Relaxed structures: I41md NbAs(001) on Pm-3n Nb3Pt(100)

9 cells of NbAs(001) on 4 of Nb3Pt(100), with [010] along [010]; the film is strained by −0.4% and −0.4% in the plane and +0.5% along its normal. The learned potential PET-MAD placed the film on the substrate, for up to three pairs of terminations. DFT then relaxed up to 6 Å on each side of the interface, with the rest of the substrate held and the rest of the film rigid, and the same atoms of each slab alone.

The interface (36 As, 96 Nb and 20 Pt atoms), relaxed in r2SCAN+rVV10:
152
Lattice="10.3182 0 0 0 10.3182 0 0 0 38.4" pbc="T T F"
Nb 5.145 2.563 7.622
Nb 10.304 2.563 7.622
Nb 5.145 7.723 7.622
Nb 10.304 7.723 7.622
Pt 5.155 5.148 8.72
Pt 10.314 5.148 8.72
Pt 5.155 10.307 8.72
Pt 10.314 10.307 8.72
Nb 2.571 1.307 8.83
Nb 7.73 1.307 8.83
Nb 2.576 3.851 8.824
Nb 7.735 3.851 8.824
Nb 2.571 6.466 8.83
Nb 7.73 6.466 8.83
Nb 2.576 9.01 8.824
Nb 7.735 9.01 8.824
Nb 0.001 2.571 10.048
Nb 5.16 2.571 10.048
Nb 0.001 7.73 10.048
Nb 5.16 7.73 10.048
Pt 2.583 2.578 11.344
Pt 7.742 2.578 11.344
Nb 1.292 5.154 11.286
Nb 3.872 5.157 11.29
Nb 6.451 5.154 11.286
Nb 9.031 5.157 11.29
Pt 2.583 7.737 11.344
Pt 7.742 7.737 11.344
Nb 1.292 10.313 11.286
Nb 3.872 10.316 11.29
Nb 6.451 10.313 11.286
Nb 9.031 10.316 11.29
Nb 0.005 2.58 12.638
Nb 5.164 2.58 12.638
Nb 0.005 7.739 12.638
Nb 5.164 7.739 12.638
Pt 0 0 13.887
Pt 5.159 0 13.887
Nb 2.58 1.29 13.887
Nb 7.739 1.29 13.887
Nb 2.58 3.869 13.887
Nb 7.739 3.869 13.887
Pt 0 5.159 13.887
Pt 5.159 5.159 13.887
Nb 2.58 6.449 13.887
Nb 7.739 6.449 13.887
Nb 2.58 9.028 13.887
Nb 7.739 9.028 13.887
Nb 0.001 2.56 15.212
Nb 0.002 7.743 15.204
Nb 5.16 2.572 15.312
Nb 5.161 7.726 15.305
Nb 1.306 5.136 16.362
Nb 9.014 5.134 16.361
Pt 2.611 7.76 16.44
Pt 7.713 7.76 16.44
Nb 1.34 10.306 16.375
Nb 8.98 10.307 16.375
Pt 2.599 2.539 16.487
Pt 7.72 2.539 16.487
Nb 3.904 5.125 16.48
Nb 6.416 5.127 16.48
Nb 3.896 10.312 16.523
Nb 6.425 10.311 16.524
Nb 0.002 2.53 17.801
Nb 0.001 7.76 17.795
Nb 5.161 2.524 18.069
Nb 5.16 7.754 18.062
Pt 0.001 10.311 18.677
Pt 0.001 5.109 18.774
Nb 2.465 6.415 18.803
Nb 7.855 6.414 18.804
Nb 2.473 3.87 18.923
Nb 7.847 3.87 18.923
Pt 5.161 10.281 19.024
Pt 5.16 5.124 19.065
Nb 2.41 1.319 19.193
Nb 7.911 1.319 19.193
Nb 2.404 8.928 19.167
Nb 7.916 8.928 19.168
Nb 0.001 3.24 20.893
Nb 0.001 6.801 20.913
Nb 3.531 3.297 21.245
Nb 6.79 3.297 21.245
Nb 3.503 6.712 21.201
Nb 6.818 6.712 21.201
Nb 0.001 10.174 21.177
Nb 3.559 10.189 21.298
Nb 6.762 10.188 21.299
As 1.709 1.592 22.033
As 8.612 1.592 22.033
As 1.677 5.011 21.969
As 8.644 5.011 21.97
As 1.727 8.445 22.019
As 8.593 8.445 22.019
As 5.16 1.605 22.244
As 5.16 5.02 22.193
As 5.16 8.412 22.198
Nb 1.712 3.31 24.017
Nb 8.609 3.31 24.017
Nb 1.706 6.721 24.02
Nb 8.614 6.721 24.02
Nb 1.721 10.169 24.031
Nb 8.599 10.169 24.031
Nb 5.16 6.725 24.131
Nb 5.16 3.31 24.154
Nb 5.16 10.166 24.167
As 0.001 1.577 25.021
As 0.001 5.011 25.029
As 0.001 8.45 25.021
As 3.41 1.581 25.058
As 6.91 1.581 25.058
As 3.41 5.019 25.052
As 6.91 5.019 25.052
As 3.409 8.441 25.055
As 6.911 8.441 25.055
Nb 1.721 1.574 27.011
Nb 5.16 1.574 27.011
Nb 8.6 1.574 27.011
Nb 1.721 5.014 27.011
Nb 5.16 5.014 27.011
Nb 8.6 5.014 27.011
Nb 1.721 8.453 27.011
Nb 5.16 8.453 27.011
Nb 8.6 8.453 27.011
As -0.001 3.294 27.991
As 3.439 3.294 27.991
As 6.878 3.294 27.991
As -0.001 6.733 27.991
As 3.439 6.733 27.991
As 6.878 6.733 27.991
As -0.001 10.173 27.991
As 3.439 10.173 27.991
As 6.878 10.173 27.991
Nb 3.437 1.577 29.992
Nb 6.876 1.577 29.992
Nb 10.316 1.577 29.992
Nb 3.437 5.017 29.992
Nb 6.876 5.017 29.992
Nb 10.316 5.017 29.992
Nb 3.437 8.456 29.992
Nb 6.876 8.456 29.992
Nb 10.316 8.456 29.992
As 1.716 3.294 30.926
As 5.156 3.294 30.926
As 8.595 3.294 30.926
As 1.716 6.734 30.926
As 5.156 6.734 30.926
As 8.595 6.734 30.926
As 1.716 10.173 30.926
As 5.156 10.173 30.926
As 8.595 10.173 30.926

The strained slab of I41md NbAs(001) alone (36 As and 36 Nb atoms), relaxed in r2SCAN+rVV10:
72
Lattice="10.3182 0 0 0 10.3182 0 0 0 23.04" pbc="T T F"
Nb 6.886 3.16 6.591
Nb 6.886 6.6 6.591
Nb 6.886 10.039 6.591
Nb 3.547 3.16 6.884
Nb 10.228 3.16 6.885
Nb 3.547 6.6 6.884
Nb 10.229 6.6 6.886
Nb 3.547 10.039 6.883
Nb 10.228 10.039 6.884
As 1.729 1.44 7.212
As 1.729 4.88 7.212
As 1.729 8.32 7.212
As 5.288 1.44 7.565
As 8.486 1.44 7.564
As 5.288 4.88 7.564
As 8.486 4.88 7.563
As 5.288 8.319 7.564
As 8.486 8.319 7.563
Nb 1.728 3.16 9.365
Nb 1.728 6.6 9.365
Nb 1.728 10.039 9.365
Nb 5.178 3.16 9.524
Nb 8.597 3.16 9.523
Nb 5.178 6.6 9.524
Nb 8.597 6.599 9.523
Nb 5.178 10.039 9.524
Nb 8.596 10.039 9.524
As 0.032 1.441 10.452
As 3.424 1.441 10.453
As 6.887 1.441 10.5
As 0.032 4.88 10.452
As 3.424 4.88 10.453
As 6.887 4.88 10.499
As 0.032 8.319 10.452
As 3.424 8.319 10.453
As 6.887 8.319 10.5
Nb 1.728 1.441 12.442
Nb 5.168 1.441 12.442
Nb 8.607 1.441 12.442
Nb 1.728 4.88 12.442
Nb 5.168 4.88 12.442
Nb 8.607 4.88 12.442
Nb 1.728 8.32 12.442
Nb 5.168 8.32 12.442
Nb 8.607 8.32 12.442
As 0.006 3.161 13.422
As 3.446 3.161 13.422
As 6.885 3.161 13.422
As 0.006 6.6 13.422
As 3.446 6.6 13.422
As 6.885 6.6 13.422
As 0.006 10.039 13.422
As 3.446 10.039 13.422
As 6.885 10.039 13.422
Nb 0.005 1.444 15.423
Nb 3.444 1.444 15.423
Nb 6.884 1.444 15.423
Nb 0.005 4.883 15.423
Nb 3.444 4.883 15.423
Nb 6.884 4.883 15.423
Nb 0.005 8.323 15.423
Nb 3.444 8.323 15.423
Nb 6.884 8.323 15.423
As 1.724 3.161 16.357
As 5.163 3.161 16.357
As 8.602 3.161 16.357
As 1.724 6.6 16.357
As 5.163 6.6 16.357
As 8.602 6.6 16.357
As 1.724 10.04 16.357
As 5.163 10.04 16.357
As 8.602 10.04 16.357

The interface (36 As, 96 Nb and 20 Pt atoms), relaxed in r2SCAN+rVV10:
152
Lattice="10.3182 0 0 0 10.3182 0 0 0 35.84" pbc="T T F"
Nb 1.264 0.015 6.624
Nb 3.894 0.017 6.625
Nb 6.423 0.015 6.624
Nb 9.053 0.017 6.625
Nb 1.264 5.174 6.624
Nb 3.894 5.176 6.625
Nb 6.423 5.174 6.624
Nb 9.053 5.176 6.625
Pt 2.569 2.593 6.676
Pt 7.728 2.593 6.676
Pt 2.569 7.752 6.676
Pt 7.728 7.752 6.676
Nb 5.152 2.59 7.626
Nb 10.311 2.59 7.626
Nb 5.152 7.749 7.626
Nb 10.311 7.749 7.626
Pt 5.157 0.004 9.107
Pt 10.316 0.004 9.107
Nb 2.575 1.294 9.103
Nb 7.734 1.294 9.103
Nb 2.574 3.88 9.102
Nb 7.733 3.88 9.102
Pt 5.157 5.163 9.107
Pt 10.316 5.163 9.107
Nb 2.575 6.453 9.103
Nb 7.734 6.453 9.103
Nb 2.574 9.039 9.102
Nb 7.733 9.039 9.102
Nb 5.155 2.582 10.287
Nb 10.314 2.582 10.287
Nb 5.155 7.741 10.287
Nb 10.314 7.741 10.287
Nb 1.29 0 11.634
Nb 3.869 0 11.634
Nb 6.449 0 11.634
Nb 9.028 0 11.634
Pt 2.58 2.58 11.634
Pt 7.739 2.58 11.634
Nb 1.29 5.159 11.634
Nb 3.869 5.159 11.634
Nb 6.449 5.159 11.634
Nb 9.028 5.159 11.634
Pt 2.58 7.739 11.634
Pt 7.739 7.739 11.634
Nb 0.013 2.603 12.884
Nb 5.143 2.591 12.867
Nb 0.013 7.715 12.884
Nb 5.143 7.728 12.866
Pt 5.165 0 14.123
Pt 0.021 0 14.154
Nb 7.739 1.312 14.204
Nb 7.75 3.896 14.241
Pt 5.179 5.16 14.193
Nb 7.75 6.423 14.242
Nb 7.738 9.007 14.205
Nb 2.558 1.284 14.253
Nb 2.58 3.872 14.29
Pt 0.018 5.159 14.278
Nb 2.58 6.446 14.29
Nb 2.558 9.034 14.253
Nb 0.005 2.584 15.401
Nb 5.141 2.604 15.372
Nb 0.005 7.734 15.401
Nb 5.141 7.714 15.371
Pt 7.724 2.693 16.643
Pt 7.725 7.625 16.645
Nb 3.9 -0.001 16.655
Nb 6.452 10.317 16.688
Nb 9.072 10.316 16.686
Nb 3.895 5.157 16.823
Pt 2.547 2.644 16.865
Pt 2.549 7.672 16.864
Nb 1.392 10.316 16.867
Nb 1.323 5.158 17
Nb 6.441 5.158 17.069
Nb 9.065 5.157 17.195
Nb 5.395 2.182 17.895
Nb 9.996 2.186 17.921
Nb 5.393 8.128 17.894
Nb 9.999 8.123 17.921
Nb 7.593 10.313 19.436
Nb 7.59 3.508 19.498
Nb 4.034 3.588 19.545
Nb 4.034 6.721 19.546
Nb 7.59 6.802 19.498
Nb 4.077 10.313 19.453
Nb 0.721 10.314 19.581
Nb 0.793 3.573 19.689
Nb 0.792 6.736 19.691
As 2.436 1.731 20.525
As 5.866 1.738 20.486
As 9.266 1.752 20.504
As 5.868 5.154 20.522
As 2.436 8.578 20.525
As 5.866 8.57 20.486
As 9.266 8.557 20.504
As 9.276 5.154 20.565
As 2.453 5.154 20.753
Nb 5.868 10.313 22.442
Nb 5.857 3.432 22.495
Nb 9.306 3.431 22.517
Nb 5.857 6.877 22.494
Nb 9.306 6.878 22.517
Nb 2.429 10.313 22.507
Nb 9.296 10.313 22.454
Nb 2.426 3.396 22.594
Nb 2.426 6.912 22.594
As 0.687 1.689 23.498
As 4.168 1.692 23.495
As 7.579 1.708 23.477
As 0.698 5.154 23.515
As 4.157 5.154 23.514
As 7.578 5.154 23.49
As 0.687 8.62 23.498
As 4.168 8.617 23.495
As 7.579 8.601 23.477
Nb 2.425 1.715 25.462
Nb 5.864 1.715 25.462
Nb 9.304 1.715 25.462
Nb 2.425 5.155 25.462
Nb 5.864 5.155 25.462
Nb 9.304 5.155 25.462
Nb 2.425 8.594 25.462
Nb 5.864 8.594 25.462
Nb 9.304 8.594 25.462
As 0.703 3.435 26.443
As 4.142 3.435 26.443
As 7.582 3.435 26.443
As 0.703 6.874 26.443
As 4.142 6.874 26.443
As 7.582 6.874 26.443
As 0.703 10.314 26.443
As 4.142 10.314 26.443
As 7.582 10.314 26.443
Nb 0.701 1.718 28.443
Nb 4.141 1.718 28.443
Nb 7.58 1.718 28.443
Nb 0.701 5.158 28.443
Nb 4.141 5.158 28.443
Nb 7.58 5.158 28.443
Nb 0.701 8.597 28.443
Nb 4.141 8.597 28.443
Nb 7.58 8.597 28.443
As 2.42 3.435 29.377
As 5.86 3.435 29.377
As 9.299 3.435 29.377
As 2.42 6.875 29.377
As 5.86 6.875 29.377
As 9.299 6.875 29.377
As 2.42 10.314 29.377
As 5.86 10.314 29.377
As 9.299 10.314 29.377
